Relaxed structures: amorphous Fe45Co21B19Mo15

A learned potential made each cell by melting and quenching, and DFT then relaxed it at 0 K.

A cell of the glass, with its volume free (19 B, 21 Co, 45 Fe and 15 Mo atoms), relaxed in r2SCAN:
100
Lattice="10.3332 0 0 0 10.3332 0 0 0 10.3332" pbc="T T T"
Fe 2.962 2.424 0.043
B 7.395 0.711 0.131
Fe 6.671 4.912 0.07
Mo 2.788 9.967 0.633
Fe 6.305 7.309 0.834
Fe 5.548 9.938 0.882
B 2.57 4.551 0.965
Co 2.283 7.163 0.984
B 0.898 5.414 1.062
B 8.202 5.987 1.154
B 4.355 1.508 1.291
Fe 7.946 9.408 1.27
Mo 0.624 3.222 1.429
Co 0.101 9.599 1.4
Fe 8.038 3.469 1.494
Fe 9.183 1.228 1.597
Co 4.204 5.781 1.842
Fe 10.278 7.196 1.765
Fe 5.356 3.543 1.927
Fe 6.729 1.306 2.228
Fe 4.075 8.335 2.182
Co 1.776 1.067 2.266
Fe 6.67 5.378 2.444
Mo 3.099 3.181 2.743
Fe 7.936 7.453 2.651
Co 4.373 0.345 2.846
Fe 1.874 5.321 2.775
Mo 9.493 5.049 2.928
Co 6.277 9.194 3.007
B 9.397 2.762 3.177
Fe 0.852 8.718 3.448
B 2.769 9.574 3.404
Fe 8.733 9.684 3.573
Mo 5.49 7.09 3.802
Fe 2.792 7.292 3.817
Co 0.119 0.894 3.867
B 8.418 1.428 3.853
Mo 7.278 3.386 3.917
Fe 5.032 2.277 4.027
B 0.803 6.454 4.046
Fe 1.015 3.119 4.123
Co 2.849 1.086 4.447
Fe 4.874 4.741 4.447
Co 9.453 7.437 4.354
Fe 6.598 0.569 4.543
Co 7.62 5.915 4.512
Fe 2.265 5.124 5.021
Mo 4.364 9.16 5.053
Fe 7.4 8.515 5.252
Co 1.782 9.584 5.323
Fe 9.287 2.796 5.477
Fe 10.11 5.116 5.466
B 9.941 9.158 5.494
B 4.686 1.11 5.742
Mo 3.258 3 5.821
Co 8.768 0.452 5.916
Co 1.019 1.435 6.045
Mo 1.057 7.353 6.113
Fe 6.388 2.427 6.201
B 1.019 3.567 6.247
Fe 6.043 6.706 6.22
Fe 3.68 6.838 6.181
Fe 7.519 4.603 6.357
Fe 8.673 6.805 6.507
Mo 6.121 10.071 6.859
Co 3.237 0.346 7.019
Fe 5.018 4.718 6.963
B 2.712 8.668 6.969
B 8.141 2.713 7.34
Mo 2.438 4.983 7.439
B 6.963 7.972 7.499
Fe 8.871 8.979 7.636
Fe 0.892 9.862 7.637
Co 4.591 8.453 7.713
Mo 9.781 4.213 7.809
Fe 9.777 1.504 7.86
Mo 4.472 2.437 8.034
Fe 1.742 2.458 8.061
Co 10.299 6.633 8.27
Co 7.258 1.157 8.375
Co 6.75 3.792 8.393
Fe 7.825 6.189 8.62
Co 2.427 7.222 8.603
Fe 5.466 6.523 8.666
B 2.893 9.332 8.689
B 2.623 0.771 8.966
Fe 4.678 0.168 9.137
Fe 6.792 8.989 9.342
B 0.292 3.085 9.503
Fe 1.513 4.728 9.583
Fe 9.168 10.236 9.637
Mo 4.169 4.651 9.678
Fe 0.857 8.673 9.749
Fe 8.627 2.554 9.779
Co 0.808 1.153 10.078
B 0.68 6.585 10.092
Fe 4.212 8.025 10.05
Mo 5.861 2.301 10.233
Fe 8.924 7.693 10.194
Co 9.5 5.056 10.327

A cell of the glass, with its volume free (19 B, 21 Co, 45 Fe and 15 Mo atoms), relaxed in r2SCAN:
100
Lattice="10.3519 0 0 0 10.3519 0 0 0 10.3519" pbc="T T T"
B 1.899 9.329 -0.001
Co 9.946 3.213 0.116
Fe 5.723 0.971 0.15
Mo 5.234 4.042 0.278
Fe 8.94 0.618 0.391
Fe 1.091 1.251 0.583
B 7.235 9.849 0.572
Co 3.232 2.595 0.673
Fe 6.399 7.884 0.666
B 8.051 6.777 1.11
Fe 1.297 4.494 1.188
Fe 10.11 7.008 1.351
Fe 0.278 9.369 1.372
Mo 3.167 0.018 1.523
Fe 2.094 7.507 1.482
B 8.79 2.432 1.645
Mo 8.682 4.732 1.61
Co 3.444 5.372 1.698
Fe 6.77 3.267 2.023
Co 6.173 5.846 1.955
Fe 4.389 7.644 2.103
Fe 8.288 8.773 2.111
B 9.788 0.939 2.197
Fe 5.718 9.652 2.244
Fe 4.966 1.756 2.348
Mo 7.52 0.936 2.62
Fe 0.266 2.851 2.56
Fe 2.677 2.765 2.951
Fe 1.238 0.678 3.134
Fe 4.714 4.062 3.088
Co 0.247 5.502 3.083
B 6.465 7.716 3.095
Mo 8.385 6.599 3.616
Fe 0.312 7.926 3.695
Fe 2.695 8.539 3.794
Fe 3.493 0.39 3.871
Co 9.495 10.046 3.856
Mo 8.7 3.433 3.983
Mo 2.384 6.059 4.084
Fe 4.79 6.336 4.101
Co 6.602 4.952 4.209
B 4.312 2.281 4.308
Co 4.999 8.656 4.327
Co 5.645 0.485 4.479
Co 6.351 2.604 4.478
Co 1.145 3.89 4.452
Fe 7.424 9.225 4.581
B 8.071 1.12 4.808
Fe 0.025 1.818 5.062
Co 1.131 10.008 5.17
Co 2.555 1.924 5.347
Fe 3.741 4.128 5.309
Fe 6.642 7.213 5.668
Fe 0.149 5.749 5.789
Fe 9.248 7.87 5.844
B 9.861 3.718 5.935
B 6.407 3.925 6.011
Fe 8.142 5.105 6.005
Fe 1.486 7.971 6.038
Fe 4.02 7.56 6.21
B 5.674 9.065 6.238
Mo 3.424 10.044 6.295
Co 6.718 0.525 6.427
Mo 9.279 0.01 6.544
Fe 4.954 2.348 6.496
Fe 5.263 5.537 6.625
Mo 8.071 2.488 6.679
Fe 1.552 3.584 6.697
Co 2.411 5.96 6.866
B 10.273 2.396 7.078
Fe 1.308 0.844 7.271
Co 7.492 8.767 7.421
B 3.079 1.955 7.478
B 0.913 5.169 7.94
Fe 7.93 6.414 7.903
Fe 3.656 4.249 8.018
Fe 9.507 4.177 8.009
Fe 0.09 7.218 8.001
Co 6.438 3.952 8.076
Mo 5.085 10.243 8.123
B 6.351 1.851 8.203
B 3.887 6.39 8.193
Fe 5.617 7.614 8.307
Mo 2.686 8.308 8.463
B 5.374 5.492 8.741
Fe 7.737 0.393 8.763
Co 9.759 1.621 8.772
Co 4.492 2.325 8.946
Fe 0.199 9.777 9.027
Mo 1.625 3.075 9.101
Fe 2.804 0.565 9.244
B 6.538 9.171 9.436
Mo 2.04 5.925 9.644
Fe 9.681 5.694 9.779
Mo 7.607 2.876 9.922
Fe 8.646 8.296 9.882
Co 7.071 5.717 9.957
B 0.843 7.905 9.984
Co 4.469 6.548 10.253
Fe 4.362 9.026 10.256

A cell of the glass, with its volume free (19 B, 21 Co, 45 Fe and 15 Mo atoms), relaxed in r2SCAN:
100
Lattice="10.3573 0 0 0 10.3573 0 0 0 10.3573" pbc="T T T"
Mo 1.399 6.387 0.114
Fe 6.847 7.449 0.121
B 3.254 4.807 0.193
Co 1.283 2.097 0.354
Fe 5.614 4.385 0.426
Fe 0.681 9.111 0.604
Mo 4.398 6.666 0.771
B 1.836 4.054 0.87
Fe 3.499 2.782 1.127
Fe 10.232 4.392 1.134
Fe 7.776 3.034 1.194
Fe 9.464 7.166 1.223
Fe 6.954 0.357 1.306
Fe 9.63 1.38 1.299
Fe 2.987 8.702 1.31
Fe 4.315 0.319 1.688
Co 7.718 8.514 2.131
Fe 1.684 0.278 2.218
Fe 5.64 2.235 2.306
B 8.624 5.125 2.321
Fe 6.775 6.066 2.282
Mo 2.509 5.38 2.431
Co 4.925 4.437 2.632
Mo 5.343 8.511 2.58
Fe 9.65 9.595 2.654
Mo 1.376 2.807 2.759
Fe 1.225 7.992 2.763
B 4.686 6.348 3.025
Co 0.109 5.889 3.115
B 8.602 6.86 3.077
B 3.346 7.454 3.052
Co 8.028 1.267 3.206
Fe 9.409 3.267 3.168
B 10.226 1.059 3.312
B 3.412 3.402 3.41
Fe 3.373 1.363 3.538
Fe 7.105 3.613 3.572
Co 5.593 0.466 3.848
Co 3.27 9.33 3.932
Fe 7.205 7.729 4.319
Fe 5.915 5.453 4.565
Fe 9.687 7.962 4.694
Fe 0.728 4.309 4.76
Fe 3.496 4.985 4.823
Mo 8.481 5.383 4.761
Fe 1.973 6.994 4.811
Fe 4.933 2.933 4.891
Co 4.455 7.208 4.885
Co 0.312 1.845 4.978
Co 8.924 10.332 5.037
Mo 1.102 9.759 5.146
Co 7.032 1.788 5.244
Fe 2.437 2.748 5.328
B 0.203 6.188 5.498
Fe 8.854 3.038 5.669
B 6.785 3.865 5.74
Mo 5.556 9.116 5.711
Fe 3.414 0.62 5.862
B 5.425 0.957 6.045
B 7.839 8.634 6.07
Co 3.161 8.599 6.417
B 9.913 4.912 6.521
Fe 6.644 6.735 6.491
B 1.436 1.377 6.582
B 3.327 6.594 6.558
B 10.083 0.883 6.665
B 3.864 3.307 6.729
Mo 1.972 4.869 6.849
Fe 4.961 5.035 6.786
Fe 8.951 6.91 6.837
Co 7.223 0.157 6.854
Co 5.759 2.513 7.289
Fe 0.25 3.043 7.309
Mo 1.06 7.366 7.342
Fe 9.449 9.296 7.255
Fe 7.92 4.507 7.508
Co 1.62 10.019 7.568
Co 8.465 1.837 7.796
Fe 4.762 7.539 7.947
Fe 2.79 2.02 8.012
Mo 4.503 10.253 7.965
Fe 7.029 8.496 8.174
Fe 10.2 5.257 8.626
Co 3.236 5.903 8.716
Fe 4.283 3.744 8.847
Co 6.192 5.831 8.802
B 0.387 8.947 8.891
Mo 0.108 0.856 9.004
Co 6.813 0.502 9.072
Fe 1.709 3.822 9.229
Fe 9.266 7.352 9.186
Mo 2.711 8.408 9.201
Co 6.969 3.135 9.261
Co 9.481 3.18 9.578
B 8.306 1.525 9.987
Fe 2.853 0.481 10.084
Fe 5.167 1.719 10.071
Mo 8.731 9.594 10.089
Fe 5.219 9.305 10.218
Mo 8.159 5.271 10.308

A cell of the glass, with its volume free (19 B, 21 Co, 45 Fe and 15 Mo atoms), relaxed in r2SCAN:
100
Lattice="10.337 0 0 0 10.337 0 0 0 10.337" pbc="T T T"
Fe 5.442 8.503 0.001
Co 1.147 9.051 0.119
Fe 7.805 1.8 0.209
Fe 1.096 1.092 0.38
Mo 7.087 6.384 0.44
Mo 5.298 3.722 0.58
Fe 9.455 7.838 0.835
Co 9.802 5.251 0.854
Fe 9.913 2.839 1.235
Fe 4.332 6.213 1.178
Fe 5.514 0.834 1.27
Co 2.001 5.508 1.3
Fe 2.338 3.174 1.405
B 1.68 7.5 1.399
Mo 7.446 9.405 1.389
Co 7.682 3.804 1.577
Fe 2.947 0.739 1.737
B 5.789 7.566 1.929
Co 9.381 0.456 1.96
B 4.239 2.402 2.043
Mo 3.674 8.736 2.01
B 7.601 1.604 2.18
B 8.266 5.659 2.222
Fe 0.808 9.176 2.463
Fe 6.105 5.361 2.636
B 9.388 4.422 2.685
Co 3.838 4.462 2.741
Fe 0.981 1.563 2.752
Mo 10.177 6.609 3.03
Fe 1.085 4.223 3.081
Fe 6.055 2.808 3.226
Co 7.407 7.195 3.165
Fe 5.855 9.235 3.22
Fe 4.543 0.777 3.502
Fe 9.025 2.543 3.561
Mo 2.358 6.994 3.559
Fe 8.883 8.847 3.598
Fe 3.017 2.475 3.828
Co 7.495 0.607 3.919
Co 4.896 7.052 3.962
Fe 2.287 10.171 4.034
Fe 10.194 0.188 4.306
Fe 7.977 4.744 4.265
Co 5.367 4.709 4.726
Fe 0.778 2.567 4.867
Mo 2.777 4.764 4.973
B 6.745 6.285 5.094
Fe 0.799 8.338 5.192
Fe 0.317 5.228 5.269
Fe 8.829 6.957 5.263
Mo 6.836 8.615 5.323
B 3.466 0.943 5.365
Co 5.515 0.398 5.472
Fe 7.146 2.629 5.534
B 9.212 3.423 5.491
Fe 3.848 8.947 5.474
Co 4.771 2.692 5.708
Fe 9.244 1.355 5.877
B 7.407 0.463 6.143
Fe 1.411 0.45 6.244
Co 2.519 6.987 6.224
Fe 2.637 2.67 6.447
Co 5.19 6.918 6.407
Fe 6.322 4.699 6.817
Mo 9.098 9.313 6.925
Fe 8.624 4.774 6.988
B 5.97 1.51 7.113
Fe 3.935 5.011 7.073
Fe 10.331 6.857 7.134
Mo 0.208 3.007 7.316
Fe 7.487 7.002 7.254
Fe 3.885 0.667 7.432
Co 1.712 5.007 7.529
B 10.161 0.782 7.756
Mo 6.221 9.595 7.751
Mo 1.649 8.885 7.926
Fe 4.169 8.203 8.041
Mo 8.023 1.641 8.051
Fe 4.809 3.161 8.15
B 2.815 6.584 8.248
B 2.569 3.263 8.348
B 10.252 4.954 8.349
Co 1.701 1.251 8.524
B 6.193 7.535 8.714
B 9.895 8.158 8.893
Fe 5.136 5.858 9.019
Co 8.817 6.247 9.02
Co 6.831 4.094 9.067
Fe 5.699 1.343 9.277
B 10.026 1.92 9.288
Co 7.881 8.458 9.305
Fe 8.986 3.796 9.46
Co 3.199 4.794 9.605
Mo 0.95 6.491 9.593
Fe 9.496 10.214 9.639
B 7.265 10.327 9.652
Fe 1.079 3.614 9.758
Mo 3.482 10.009 9.787
Fe 3.473 2.168 9.976
Co 3.091 7.477 10.082
